Relaxed structures: R-3c Al2O3(0001) on R-3 Y6WO12(10-11)

4 cells of Al2O3(0001) on 2 of Y6WO12(10-11), with [10-10] along [10-1-2]; the film is strained by +2.5% and +1.7% in the plane and −0.9% along its normal. The learned potential PET-MAD placed the film on the substrate, for up to three pairs of terminations. DFT then relaxed up to 6 Å on each side of the interface, with the rest of the substrate held and the rest of the film rigid, and the same atoms of each slab alone.

The interface (64 Al, 168 O, 6 W and 36 Y atoms), relaxed in r2SCAN+rVV10:
274
Lattice="5.4516 6.3453 0 -7.3853 6.3453 0 0 0 50.4" pbc="T T F"
O -0.957 5.698 7.655
O -1.924 12.043 7.655
O -2.548 2.606 7.932
O -3.515 8.952 7.932
Y -2.742 6.558 8.033
Y 3.676 6.558 8.033
O -3.786 4.826 9.055
O 2.632 4.826 9.055
O -5.138 7.383 9.066
O 1.28 7.383 9.066
W -4.839 9.185 9.129
W 1.58 9.185 9.129
O 0.691 3.163 9.266
O -0.276 9.508 9.266
Y -6.251 5.489 9.477
Y 0.167 5.489 9.477
O -1.844 6.786 9.917
O 4.575 6.786 9.917
O -3.115 2.874 10.801
O -4.082 9.22 10.801
Y -0.77 2.377 10.904
Y -1.736 8.722 10.904
Y -2.921 5.376 11.304
Y 3.497 5.376 11.304
O -0.876 4.525 11.355
O -1.843 10.87 11.355
O -5.021 6.01 11.571
O 1.397 6.01 11.571
O -2.716 7.333 12.447
O 3.702 7.333 12.447
O 0.583 2.51 12.599
O -0.384 8.855 12.599
Y -4.832 7.923 12.714
Y 1.586 7.923 12.714
Y 0.579 4.65 13.177
Y -0.388 10.995 13.177
O -3.463 4.229 13.289
O 2.956 4.229 13.289
O -6.111 6.636 14.032
O 0.308 6.636 14.032
Y -0.649 1.464 14.242
Y -1.616 7.81 14.242
O -1.043 3.809 14.676
O -2.009 10.154 14.676
O -4.085 8.527 14.936
O 2.334 8.527 14.936
W -2.9 4.095 15.136
W 3.518 4.095 15.136
O -2.683 6.007 15.335
O 3.736 6.007 15.335
O -4.758 4.38 15.595
O 1.66 4.38 15.595
Y -5.152 6.725 16.03
Y 1.267 6.725 16.03
O 0.31 1.553 16.239
O -0.657 7.899 16.239
O -2.338 3.96 16.983
O -3.305 10.306 16.983
Y 0.039 3.539 17.095
Y -0.928 9.884 17.095
Y -1.908 6.523 17.566
Y 4.51 6.523 17.566
O -6.323 5.676 17.687
O 0.095 5.676 17.687
O -4.012 7.173 17.832
O 2.406 7.173 17.832
O -0.822 2.142 18.684
O -1.789 8.487 18.684
O 1.489 3.639 18.829
O 0.522 9.984 18.829
Y -2.926 2.792 18.951
Y -3.892 9.137 18.951
Y -4.873 5.776 19.421
Y 1.546 5.776 19.421
O -2.496 5.354 19.534
O 3.923 5.354 19.534
O -5.144 7.761 20.277
O 1.274 7.761 20.277
Y 0.324 2.563 20.488
Y -0.656 8.958 20.481
O -1.048 11.317 20.811
O -0.081 4.934 20.912
O -3.126 9.618 21.098
O -2.163 3.309 21.187
W -1.915 5.228 21.363
W -2.894 11.536 21.369
O -1.685 7.141 21.598
O -0.784 0.77 21.706
O -3.791 5.553 21.848
O 2.668 5.469 21.904
Y -4.198 7.901 22.279
Y 2.245 7.853 22.309
O 1.285 2.701 22.459
O 0.332 9.057 22.509
O -2.177 11.111 23.061
O -1.413 5.062 23.199
Y -5.348 4.725 23.319
Y 0.956 4.597 23.407
Y -0.941 7.694 23.796
Y -0.045 1.415 23.9
O 1.061 6.728 23.952
O -5.39 6.868 23.961
O -3.056 8.408 24.108
O -2.347 2.144 24.278
O 0.001 3.327 24.879
O 4.512 6.226 25.107
O -0.715 9.686 25.077
Y -2.793 10.428 25.12
Y -1.934 4.089 25.21
O 2.379 4.414 25.253
O -4.185 4.892 25.352
O -1.622 6.443 25.517
Y 2.56 6.743 25.613
Y -3.931 7.058 25.696
Al -0.067 10.583 26.465
Al 2.307 3.77 26.91
O -3.6 9.052 27.098
Al -1.174 6.708 27.165
O -1.733 10.919 27.37
O -5.248 6.935 27.546
O -0.806 0.899 27.641
O -1.746 3.673 27.588
O 2.872 5.299 27.636
O 0.125 5.64 27.649
O 1.865 7.783 27.61
O 0.923 3.114 27.706
O -2.811 6.282 27.744
O -0.837 8.35 27.652
O -4.466 3.9 27.77
Al 0.793 1.428 28.32
Al -2.013 2.023 28.271
Al -2.171 9.39 28.33
Al -3.032 4.646 28.5
Al 4.482 5.649 28.566
Al 1.591 6.217 28.555
Al -0.219 4.15 28.732
Al 0.569 8.82 28.8
Al -4.011 7.152 28.905
O -3.247 10.37 29.62
O -0.591 2.461 29.668
O -3.187 3.042 29.697
O -6.93 6.327 29.694
O 3.021 6.819 29.703
O -2.48 7.935 29.716
O 1.312 4.787 29.789
O -1.601 5.111 29.765
O -4.136 5.541 29.814
O 0.436 7.201 29.782
O -5.292 8.283 29.765
O -0.748 9.837 29.765
Al 2.529 3.585 30.542
Al -5.789 5.116 30.551
Al -1.205 6.753 30.568
Al -2.057 1.969 30.739
Al 0.722 1.424 31.04
Al -2.126 9.378 31.028
Al -2.999 4.639 31.103
Al 1.541 6.197 31.11
O -0.941 1.008 31.902
O 1.109 3.079 31.904
O -1.799 3.431 31.902
O -4.634 4.18 31.902
O 2.773 5.017 31.902
O -0.062 5.767 31.902
O -2.583 6.252 31.904
O -5.492 6.604 31.902
O 1.989 7.838 31.904
O -0.92 8.19 31.902
O -3.754 8.939 31.902
O -1.704 11.011 31.904
Al -0.249 4.094 32.72
Al 4.323 5.68 32.72
Al -3.942 7.266 32.72
Al 0.63 8.853 32.72
Al -2.072 1.977 33.225
Al 2.5 3.563 33.225
Al -5.764 5.15 33.225
Al -1.192 6.736 33.225
O -0.521 2.64 34.043
O -3.429 2.992 34.041
O 1.143 4.578 34.041
O -1.379 5.063 34.043
O -4.214 5.813 34.043
O -7.122 6.165 34.041
O 3.193 6.649 34.043
O 0.358 7.399 34.043
O -2.55 7.751 34.041
O -5.072 8.236 34.043
O -0.5 9.822 34.043
O -3.334 10.572 34.043
Al 0.686 1.452 34.86
Al -3.006 4.625 34.86
Al 1.566 6.211 34.86
Al -2.127 9.384 34.86
Al -0.252 4.091 35.364
Al 4.32 5.677 35.364
Al -3.944 7.264 35.364
Al 0.628 8.85 35.364
O -0.708 0.964 36.183
O 0.956 2.902 36.181
O -1.879 3.652 36.181
O -4.401 4.137 36.183
O 2.693 5.238 36.181
O 0.172 5.723 36.183
O -2.737 6.075 36.181
O -5.571 6.824 36.181
O 1.835 7.661 36.181
O -0.999 8.411 36.181
O -3.521 8.896 36.183
O -1.857 10.834 36.181
Al -2.067 1.979 37
Al 2.506 3.565 37
Al -5.759 5.151 37
Al -1.187 6.738 37
Al 0.683 1.448 37.504
Al -3.009 4.621 37.504
Al 1.563 6.207 37.504
Al -2.13 9.38 37.504
O -0.674 2.463 38.32
O -3.197 2.948 38.322
O 1.376 4.534 38.322
O -1.459 5.284 38.323
O -4.367 5.636 38.32
O -6.889 6.12 38.322
O 3.113 6.87 38.323
O 0.205 7.222 38.32
O -2.317 7.707 38.322
O -5.151 8.457 38.323
O -0.579 10.043 38.323
O -3.488 10.395 38.32
Al -0.251 4.097 39.149
Al 4.321 5.683 39.149
Al -3.944 7.269 39.149
Al 0.628 8.856 39.149
Al -2.07 1.975 39.616
Al 2.502 3.561 39.616
Al -5.763 5.147 39.616
Al -1.191 6.734 39.616
O -0.865 0.81 40.48
O 0.899 3.113 40.484
O -1.668 3.59 40.484
O -4.558 3.983 40.48
O 2.905 5.177 40.484
O 0.015 5.569 40.48
O -2.794 6.286 40.484
O -5.36 6.763 40.484
O 1.778 7.872 40.484
O -0.788 8.349 40.484
O -3.678 8.742 40.48
O -1.915 11.045 40.484
Al 0.682 1.452 41.478
Al -3.01 4.625 41.478
Al 1.562 6.211 41.478
Al -2.131 9.383 41.478
Al -0.257 4.093 41.754
Al 4.315 5.68 41.754
Al -3.95 7.266 41.754
Al 0.622 8.852 41.754
O -0.457 2.495 42.6
O -3.338 3.12 42.6
O 1.234 4.707 42.6
O -1.539 5.078 42.598
O -4.15 5.667 42.6
O -7.031 6.293 42.6
O 3.033 6.665 42.598
O 0.422 7.254 42.6
O -2.459 7.879 42.6
O -5.232 8.251 42.598
O -0.66 9.837 42.598
O -3.27 10.426 42.6
Al -2.076 1.983 42.748
Al 2.496 3.569 42.748
Al -5.769 5.155 42.748
Al -1.197 6.742 42.748

The strained slab of R-3c Al2O3(0001) alone (64 Al and 96 O atoms), relaxed in r2SCAN+rVV10:
160
Lattice="5.4516 6.3453 0 -7.3853 6.3453 0 0 0 28.8" pbc="T T F"
Al -2.064 1.972 6.82
Al 2.508 3.559 6.82
Al -5.756 5.145 6.82
Al -1.184 6.731 6.82
O -0.801 0.833 6.908
O 0.887 3.046 6.909
O -1.722 3.638 6.912
O -4.493 4.005 6.908
O 2.85 5.224 6.912
O 0.078 5.592 6.908
O -2.806 6.219 6.909
O -5.414 6.81 6.912
O 1.766 7.805 6.909
O -0.842 8.397 6.912
O -3.614 8.764 6.908
O -1.926 10.977 6.909
Al 0.688 1.447 7.748
Al -3.005 4.62 7.749
Al 1.567 6.206 7.749
Al -2.125 9.379 7.749
Al -0.252 4.09 8.023
Al 4.32 5.676 8.023
Al -3.945 7.263 8.023
Al 0.627 8.849 8.023
O -0.469 2.428 9.025
O -3.277 3.146 9.03
O 1.296 4.732 9.03
O -1.596 5.125 9.026
O -4.162 5.601 9.025
O -6.97 6.318 9.031
O 2.976 6.712 9.025
O 0.41 7.187 9.025
O -2.397 7.905 9.031
O -5.289 8.298 9.025
O -0.717 9.884 9.026
O -3.282 10.36 9.026
Al -2.072 1.981 9.9
Al 2.501 3.567 9.9
Al -5.764 5.154 9.9
Al -1.192 6.74 9.9
Al 0.681 1.446 10.357
Al -3.012 4.619 10.357
Al 1.56 6.205 10.357
Al -2.133 9.378 10.357
O -0.947 1.008 11.19
O 1.104 3.079 11.192
O -1.805 3.431 11.19
O -4.639 4.18 11.19
O 2.768 5.017 11.19
O -0.067 5.766 11.19
O -2.589 6.252 11.192
O -5.497 6.603 11.19
O 1.983 7.838 11.192
O -0.925 8.19 11.19
O -3.76 8.939 11.19
O -1.709 11.01 11.192
Al -0.255 4.093 12.009
Al 4.317 5.68 12.009
Al -3.948 7.266 12.009
Al 0.625 8.852 12.009
Al -2.077 1.977 12.513
Al 2.495 3.563 12.513
Al -5.77 5.149 12.513
Al -1.198 6.736 12.513
O -0.527 2.64 13.332
O -3.435 2.992 13.33
O 1.137 4.578 13.33
O -1.385 5.063 13.331
O -4.219 5.812 13.332
O -7.128 6.164 13.33
O 3.187 6.649 13.331
O 0.353 7.399 13.332
O -2.555 7.751 13.33
O -5.077 8.235 13.331
O -0.505 9.822 13.331
O -3.34 10.571 13.332
Al 0.681 1.452 14.149
Al -3.012 4.625 14.149
Al 1.56 6.211 14.149
Al -2.132 9.384 14.149
Al -0.257 4.091 14.653
Al 4.315 5.677 14.653
Al -3.95 7.263 14.653
Al 0.622 8.85 14.653
O -0.713 0.964 15.472
O 0.95 2.902 15.469
O -1.884 3.651 15.469
O -4.406 4.136 15.472
O 2.688 5.238 15.469
O 0.166 5.723 15.472
O -2.742 6.075 15.469
O -5.577 6.824 15.469
O 1.83 7.661 15.469
O -1.005 8.41 15.469
O -3.527 8.895 15.472
O -1.863 10.834 15.469
Al -2.072 1.978 16.288
Al 2.5 3.565 16.288
Al -5.765 5.151 16.288
Al -1.193 6.737 16.288
Al 0.678 1.448 16.792
Al -3.015 4.621 16.792
Al 1.557 6.207 16.792
Al -2.135 9.38 16.792
O -0.68 2.463 17.609
O -3.202 2.948 17.61
O 1.37 4.534 17.61
O -1.464 5.284 17.611
O -4.373 5.636 17.609
O -6.895 6.12 17.61
O 3.108 6.87 17.611
O 0.2 7.222 17.609
O -2.323 7.707 17.61
O -5.157 8.456 17.611
O -0.585 10.043 17.611
O -3.493 10.395 17.609
Al -0.257 4.096 18.437
Al 4.316 5.683 18.437
Al -3.949 7.269 18.437
Al 0.623 8.855 18.437
Al -2.076 1.974 18.904
Al 2.496 3.561 18.904
Al -5.769 5.147 18.904
Al -1.196 6.733 18.904
O -0.87 0.81 19.769
O 0.893 3.113 19.773
O -1.673 3.59 19.772
O -4.563 3.983 19.769
O 2.899 5.176 19.772
O 0.009 5.569 19.769
O -2.8 6.286 19.773
O -5.366 6.763 19.772
O 1.773 7.872 19.773
O -0.794 8.349 19.772
O -3.684 8.742 19.769
O -1.92 11.044 19.773
Al 0.677 1.452 20.767
Al -3.016 4.624 20.767
Al 1.556 6.211 20.767
Al -2.136 9.383 20.767
Al -0.263 4.093 21.042
Al 4.309 5.679 21.042
Al -3.955 7.266 21.042
Al 0.617 8.852 21.042
O -0.463 2.495 21.889
O -3.344 3.12 21.888
O 1.228 4.706 21.888
O -1.545 5.078 21.886
O -4.155 5.667 21.889
O -7.036 6.293 21.888
O 3.027 6.664 21.886
O 0.417 7.253 21.889
O -2.464 7.879 21.888
O -5.237 8.251 21.886
O -0.665 9.837 21.886
O -3.276 10.426 21.889
Al -2.082 1.982 22.037
Al 2.491 3.569 22.037
Al -5.774 5.155 22.037
Al -1.202 6.741 22.037

The interface (64 Al, 168 O, 6 W and 36 Y atoms), relaxed in r2SCAN+rVV10:
274
Lattice="5.4516 6.3453 0 -7.3853 6.3453 0 0 0 48" pbc="T T F"
O -3.039 7.253 6.66
O 3.379 7.253 6.66
O 0.567 2.704 6.776
O -0.4 9.049 6.776
Y -4.775 8.245 7.046
Y 1.644 8.245 7.046
O -3.413 4.144 7.524
O 3.005 4.144 7.524
Y 0.797 4.567 7.693
Y -0.17 10.912 7.693
O -6.019 6.656 7.971
O 0.4 6.656 7.971
Y -0.657 1.414 8.118
Y -1.624 7.759 8.118
O -0.98 3.817 8.887
O -1.947 10.162 8.887
O -4.101 8.564 9.208
O 2.318 8.564 9.208
W -2.797 4.142 9.313
W -3.764 10.488 9.313
O -2.63 6.002 9.49
O 3.789 6.002 9.49
O -4.756 4.468 9.76
O 1.663 4.468 9.76
Y -5.184 6.79 10.193
Y 1.234 6.79 10.193
O 0.281 1.538 10.285
O -0.686 7.883 10.285
Y 0.053 3.515 11.223
O -2.321 3.985 11.171
Y -0.914 9.86 11.223
O -3.288 10.331 11.171
Y -1.908 6.523 11.701
Y 4.51 6.523 11.701
O -6.323 5.676 11.822
O 0.095 5.676 11.822
O -4.012 7.173 11.968
O 2.406 7.173 11.968
O -0.822 2.142 12.819
O -1.789 8.487 12.819
O 1.489 3.639 12.965
O 0.522 9.984 12.965
Y -2.926 2.792 13.086
Y -3.892 9.137 13.086
Y -4.873 5.776 13.557
Y 1.546 5.776 13.557
O -2.496 5.354 13.669
O 3.923 5.354 13.669
O -5.144 7.761 14.413
O 1.274 7.761 14.413
Y 0.318 2.59 14.622
Y -0.649 8.935 14.622
O -0.076 4.934 15.056
O -1.043 11.28 15.056
O -2.151 3.307 15.316
O -3.118 9.653 15.316
W -1.934 5.22 15.516
W 4.485 5.22 15.516
O -0.749 0.787 15.716
O -1.716 7.132 15.716
O -3.792 5.506 15.976
O 2.627 5.506 15.976
Y -4.185 7.85 16.41
Y 2.234 7.85 16.41
O 1.277 2.679 16.619
O 0.31 9.024 16.619
O -1.371 5.086 17.363
O -2.338 11.431 17.363
Y -5.413 4.664 17.475
Y 1.006 4.664 17.475
Y 0.025 1.303 17.946
Y -0.942 7.648 17.946
O -5.356 6.801 18.067
O 1.062 6.801 18.067
O -2.078 1.953 18.213
O -3.045 8.298 18.213
O 0.145 3.267 19.064
O -0.822 9.612 19.064
O 2.466 4.704 19.179
O -3.985 4.796 19.222
Y -1.98 3.941 19.267
Y -2.925 10.243 19.374
O -1.516 6.455 19.805
Y -3.894 6.907 19.804
Y 2.5 6.861 19.772
O 4.844 6.375 19.957
O 2.139 8.911 20.609
O -4.198 8.876 20.765
Y 1.225 3.692 20.876
Y 0.303 10.117 20.905
O 0.913 5.948 21.091
O -5.678 6.087 21.215
O -1.098 4.368 21.396
W -0.906 6.313 21.634
O -2.178 10.699 21.748
O -0.675 8.199 21.765
W -1.959 12.576 21.808
O 0.113 1.851 22.023
O -2.77 6.403 22.059
O 3.472 6.562 22.095
Y -2.08 2.544 22.388
Y -3.5 8.833 22.824
O 2.039 3.796 23.125
O -4.466 3.962 23.086
O -0.14 6.242 23.382
Y 2.021 5.889 23.673
O -7.178 6.192 23.786
O -4.841 7.483 23.801
O 2.118 8.011 24.021
Y 0.003 8.554 23.979
Y -3.651 5.756 24.076
Y 0.713 2.38 24.234
O -1.376 3.336 24.187
O -2.114 7.808 24.189
Al -2.635 2.748 25.379
Al -6.708 5.919 25.512
Al -2.019 7.607 25.893
O -5.293 4.947 26.04
O -2.66 4.464 26.142
O 1.99 6.006 26.118
O 1.035 1.21 26.218
O 0.22 3.741 26.24
O 1.041 8.651 26.176
O -4.401 9.586 26.218
O -1.523 1.7 26.269
O -0.677 6.533 26.269
O -3.556 6.886 26.276
O -1.641 9.26 26.259
O -2.721 11.687 26.258
Al 1.761 4.381 26.827
Al -1.068 4.884 26.949
Al 3.533 6.506 27.039
Al -4.764 8.001 27.038
Al -0.116 9.752 27.067
Al 0.78 7.118 27.282
Al -2.883 10.159 27.298
Al -0.169 2.228 27.395
Al -3.779 5.414 27.378
O 3.115 4.927 28.228
O 0.495 5.33 28.227
O 1.483 2.759 28.304
O -1.324 3.453 28.337
O -4.22 3.86 28.338
O -2.153 5.862 28.347
O -5.022 6.618 28.348
O 2.372 7.446 28.334
O -3.322 8.551 28.336
O -1.301 10.649 28.349
O -0.561 0.612 28.387
O -0.404 8.214 28.36
Al -2.888 2.79 29.137
Al -6.568 5.949 29.163
Al -1.962 7.552 29.166
Al 1.687 4.362 29.32
Al -1.092 4.895 29.638
Al 3.525 6.535 29.679
Al -4.715 8.049 29.659
Al -0.181 9.666 29.669
O -1.743 1.821 30.495
O 2.83 3.407 30.495
O 0.305 3.891 30.494
O -2.602 4.241 30.497
O -5.435 4.994 30.495
O 1.97 5.827 30.497
O -0.863 6.58 30.495
O -3.388 7.063 30.494
O -6.295 7.413 30.497
O 1.184 8.649 30.494
O -1.723 9 30.497
O -2.508 11.822 30.494
Al -0.117 2.259 31.313
Al -3.81 5.431 31.313
Al 0.762 7.018 31.313
Al -2.93 10.19 31.313
Al -2.871 2.793 31.817
Al 1.701 4.379 31.817
Al -6.564 5.965 31.817
Al -1.992 7.552 31.817
O -0.386 0.809 32.634
O 1.279 2.746 32.636
O -1.245 3.23 32.635
O -4.079 3.982 32.634
O 3.327 4.816 32.635
O 0.493 5.568 32.634
O -2.414 5.919 32.636
O -4.938 6.402 32.635
O 2.159 7.505 32.636
O -0.366 7.989 32.635
O -3.2 8.741 32.634
O -1.534 10.678 32.636
Al -1.058 4.904 33.453
Al 3.515 6.49 33.453
Al -4.75 8.077 33.453
Al -0.178 9.663 33.453
Al -0.115 2.261 33.957
Al -3.807 5.434 33.957
Al 0.765 7.02 33.957
Al -2.928 10.193 33.957
O -1.664 1.597 34.776
O 0.075 3.936 34.774
O -2.45 4.419 34.774
O -5.357 4.77 34.776
O 4.647 5.522 34.774
O 2.122 6.006 34.774
O -0.785 6.356 34.776
O -3.618 7.109 34.774
O -6.143 7.592 34.774
O 0.954 8.695 34.774
O -1.571 9.178 34.774
O -4.477 9.529 34.776
Al -2.872 2.787 35.593
Al 1.7 4.374 35.593
Al -6.565 5.96 35.593
Al -1.992 7.546 35.593
Al -1.054 4.908 36.097
Al 3.518 6.494 36.097
Al -4.747 8.08 36.097
Al -0.175 9.667 36.097
O -0.308 0.586 36.915
O 1.431 2.925 36.913
O -1.476 3.275 36.916
O -4 3.758 36.915
O 3.096 4.861 36.916
O 0.572 5.345 36.915
O -2.262 6.097 36.913
O -5.169 6.448 36.916
O 2.31 7.683 36.913
O -0.596 8.034 36.916
O -3.121 8.517 36.915
O -1.382 10.856 36.913
Al -0.12 2.26 37.741
Al -3.813 5.433 37.741
Al 0.759 7.019 37.741
Al -2.933 10.192 37.741
Al -2.869 2.792 38.209
Al 1.703 4.378 38.209
Al -6.561 5.964 38.209
Al -1.989 7.551 38.209
O 1.025 1.271 39.077
O -1.536 1.776 39.073
O 0.167 3.736 39.076
O -2.667 4.444 39.077
O -5.229 4.948 39.073
O 1.905 6.03 39.077
O -0.656 6.534 39.073
O -3.526 6.909 39.076
O 1.046 8.495 39.076
O -1.788 9.203 39.077
O -4.349 9.707 39.073
O -2.646 11.668 39.076
Al -1.058 4.908 40.071
Al 3.514 6.494 40.071
Al -4.75 8.081 40.071
Al -0.178 9.667 40.071
Al -0.118 2.266 40.346
Al -3.811 5.439 40.346
Al 0.762 7.025 40.346
Al -2.931 10.198 40.346
O -0.499 0.7 41.193
O 1.432 2.705 41.193
O -1.285 3.386 41.191
O -4.192 3.873 41.193
O 3.287 4.972 41.191
O 0.38 5.459 41.193
O -2.26 5.878 41.193
O -4.977 6.558 41.191
O 2.312 7.464 41.193
O -0.405 8.145 41.191
O -3.313 8.632 41.193
O -1.381 10.636 41.193
Al -2.877 2.796 41.341
Al 1.695 4.382 41.341
Al -6.57 5.969 41.341
Al -1.998 7.555 41.341

The interface (64 Al, 168 O, 6 W and 36 Y atoms), relaxed in r2SCAN+rVV10:
274
Lattice="5.4516 6.3453 0 -7.3853 6.3453 0 0 0 50.4" pbc="T T F"
O -3.104 2.957 7.617
O -4.07 9.302 7.617
Y -1.005 2.535 7.743
Y -1.972 8.88 7.743
O -0.96 4.581 8.195
Y -3.055 5.119 8.243
Y 3.364 5.119 8.243
O -1.926 10.927 8.195
O -4.982 6.046 8.329
O 1.437 6.046 8.329
O -2.642 7.29 9.07
O 3.776 7.29 9.07
O 0.517 2.553 9.318
Y -4.852 7.969 9.324
Y 1.567 7.969 9.324
O -0.449 8.898 9.318
Y 0.474 4.734 9.849
Y -0.493 11.079 9.849
O -3.574 4.269 10.138
O 2.845 4.269 10.138
O -6.118 6.669 10.807
O 0.3 6.669 10.807
Y -0.646 1.453 11.011
Y -1.613 7.798 11.011
O -1.067 3.812 11.436
O -2.034 10.157 11.436
O -4.063 8.526 11.678
O 2.356 8.526 11.678
W -2.922 4.072 11.949
W 3.497 4.072 11.949
O -2.678 6.007 12.116
O 3.741 6.007 12.116
O -4.735 4.374 12.47
O 1.683 4.374 12.47
Y -5.152 6.725 12.81
Y 1.267 6.725 12.81
O 0.31 1.553 13.02
O -0.657 7.899 13.02
O -2.338 3.96 13.763
O -3.305 10.306 13.763
Y 0.039 3.539 13.875
Y -0.928 9.884 13.875
Y -1.908 6.523 14.346
Y 4.51 6.523 14.346
O -6.323 5.676 14.467
O 0.095 5.676 14.467
O -4.012 7.173 14.613
O 2.406 7.173 14.613
O -0.822 2.142 15.464
O -1.789 8.487 15.464
O 1.489 3.639 15.61
O 0.522 9.984 15.61
Y -2.926 2.792 15.731
Y -3.892 9.137 15.731
Y -4.873 5.776 16.202
Y 1.546 5.776 16.202
O -2.496 5.354 16.314
O 3.923 5.354 16.314
O -5.144 7.761 17.058
O 1.274 7.761 17.058
Y 0.318 2.59 17.267
Y -0.649 8.935 17.267
O -0.076 4.934 17.701
O -1.043 11.28 17.701
O -2.151 3.307 17.961
O -3.118 9.653 17.961
W -1.934 5.22 18.161
W 4.485 5.22 18.161
O -0.749 0.787 18.36
O -1.716 7.132 18.36
O -3.792 5.506 18.621
O 2.627 5.506 18.621
Y -4.185 7.85 19.055
Y 2.234 7.85 19.055
O 1.277 2.679 19.264
O 0.31 9.024 19.264
O -1.371 5.086 20.008
O -2.338 11.431 20.008
Y -5.413 4.664 20.12
Y 1.006 4.664 20.12
Y 0.009 1.333 20.517
Y -0.963 7.707 20.587
O -5.382 6.815 20.75
O 1.014 6.807 20.677
O -2.091 1.948 20.816
O -3.097 8.317 20.921
O 0.134 3.264 21.659
O 2.501 4.741 21.812
O -0.749 9.594 21.763
Y -1.972 3.894 21.998
O -3.975 4.796 21.993
Y -2.879 10.196 22.092
O 4.846 6.347 22.407
Y 2.427 6.904 22.361
O -1.771 6.443 22.482
Y -4.047 6.999 22.538
O -2.834 2.438 23.361
Y 1.244 3.777 23.496
O 0.777 6.075 23.64
O -4.125 9.045 23.614
Y 0.484 10.017 23.788
O -5.465 6.042 24.045
W -7.296 6.348 24.084
W -1.006 6.414 24.131
O -1.083 4.438 24.241
O -1.936 10.752 24.233
O 0.268 1.821 24.288
O -0.589 8.139 24.302
O 4.035 6.367 25.132
O -2.496 6.634 25.252
Y -1.725 2.49 25.379
O 1.672 4.259 25.519
O 1.649 9.424 25.532
Y -3.599 10.226 25.756
Al -2.834 7.139 26.979
Al 0.918 4.263 27.085
Al 1.529 9.072 27.204
O -2.608 8.915 27.341
O -0.725 3.637 27.475
O 2.975 7.994 27.547
O 0.21 1.153 27.594
O -4.422 6.783 27.643
O -0.744 11.032 27.641
O 2.194 3.178 27.72
O 3.818 5.177 27.663
O 1.078 5.877 27.7
O -1.54 6.27 27.713
O 0.076 8.335 27.706
O -3.478 4.291 27.792
Al -1.968 12.186 28.144
Al 2.602 6.402 28.434
Al -5.583 7.918 28.417
Al -1.134 9.424 28.405
Al -1.917 4.732 28.516
Al -0.956 2.16 28.721
Al -4.673 5.235 28.75
Al -0.133 6.835 28.757
Al -3.936 10.059 28.95
O -6.027 6.373 29.65
O 4.154 6.779 29.617
O -2.273 10.534 29.687
O 0.619 2.552 29.761
O -2.149 3.254 29.764
O 2.356 4.898 29.834
O -0.535 5.228 29.787
O -3.1 5.704 29.831
O 1.542 7.319 29.777
O -1.392 8.073 29.762
O -4.253 8.394 29.799
O 0.308 9.995 29.8
Al 0.776 4.219 30.603
Al -2.891 7.364 30.594
Al 1.696 9.002 30.578
Al -2.015 12.138 30.724
Al -1.955 4.76 31.101
Al 2.565 6.337 31.105
Al -5.64 7.96 31.095
Al -1.037 9.469 31.075
O 0.19 0.913 31.929
O 1.929 3.252 31.927
O -0.596 3.736 31.926
O -3.502 4.086 31.929
O 3.976 5.322 31.926
O 1.07 5.672 31.929
O -1.764 6.425 31.927
O -4.288 6.908 31.926
O 2.809 8.011 31.927
O 0.284 8.495 31.926
O -2.623 8.845 31.929
O -0.884 11.184 31.927
Al -1.018 2.104 32.745
Al -4.71 5.276 32.745
Al -0.138 6.863 32.745
Al -3.831 10.035 32.745
Al 0.8 4.224 33.249
Al -2.892 7.397 33.249
Al 1.68 8.983 33.249
Al -2.013 12.156 33.249
O 0.379 2.591 34.068
O -2.146 3.075 34.067
O 2.426 4.661 34.067
O -0.407 5.413 34.066
O -3.314 5.764 34.068
O -5.838 6.247 34.067
O 4.165 7 34.066
O 1.258 7.35 34.068
O -1.266 7.834 34.067
O -4.1 8.586 34.066
O 0.472 10.172 34.066
O -2.435 10.523 34.068
Al -1.958 4.749 34.885
Al 2.614 6.335 34.885
Al -5.651 7.922 34.885
Al -1.079 9.508 34.885
Al -1.015 2.106 35.389
Al -4.708 5.279 35.389
Al -0.136 6.865 35.389
Al -3.828 10.038 35.389
O 0.342 1.092 36.206
O 2.007 3.028 36.208
O -0.826 3.781 36.206
O -3.351 4.264 36.206
O 3.746 5.367 36.206
O 1.221 5.851 36.206
O -1.685 6.201 36.208
O -4.519 6.954 36.206
O 2.887 7.787 36.208
O 0.054 8.54 36.206
O -2.471 9.023 36.206
O -0.806 10.96 36.208
Al 0.8 4.219 37.025
Al -2.893 7.391 37.025
Al 1.679 8.978 37.025
Al -2.013 12.15 37.025
Al -1.955 4.753 37.529
Al 2.618 6.339 37.529
Al -5.647 7.925 37.529
Al -1.075 9.512 37.529
O 0.53 2.769 38.345
O -2.376 3.12 38.347
O 2.196 4.706 38.347
O -0.329 5.19 38.347
O -3.162 5.942 38.345
O -6.069 6.293 38.347
O 4.244 6.776 38.347
O 1.41 7.529 38.345
O -1.497 7.879 38.347
O -4.021 8.362 38.347
O 0.551 9.949 38.347
O -2.283 10.701 38.345
Al -1.021 2.105 39.173
Al -4.713 5.278 39.173
Al -0.141 6.864 39.173
Al -3.834 10.037 39.173
Al 0.803 4.223 39.641
Al -2.89 7.396 39.641
Al 1.682 8.982 39.641
Al -2.01 12.155 39.641
O 0.125 1.116 40.509
O 2.136 3.207 40.505
O -0.734 3.582 40.508
O -3.568 4.289 40.509
O 3.839 5.168 40.508
O 1.004 5.875 40.509
O -1.557 6.38 40.505
O -4.426 6.754 40.508
O 3.015 7.966 40.505
O 0.146 8.34 40.508
O -2.688 9.048 40.509
O -0.677 11.138 40.505
Al -1.958 4.753 41.503
Al 2.614 6.339 41.503
Al -5.651 7.926 41.503
Al -1.079 9.512 41.503
Al -1.018 2.111 41.778
Al -4.711 5.284 41.778
Al -0.139 6.87 41.778
Al -3.831 10.043 41.778
O 0.532 2.55 42.625
O -2.185 3.231 42.623
O 2.387 4.817 42.623
O -0.52 5.304 42.625
O -3.161 5.723 42.625
O -5.878 6.403 42.623
O 4.052 6.89 42.625
O 1.411 7.309 42.625
O -1.306 7.99 42.623
O -4.213 8.477 42.625
O 0.359 10.063 42.625
O -2.281 10.482 42.625
Al 0.794 4.228 42.773
Al -2.898 7.4 42.773
Al 1.674 8.986 42.773
Al -2.019 12.159 42.773
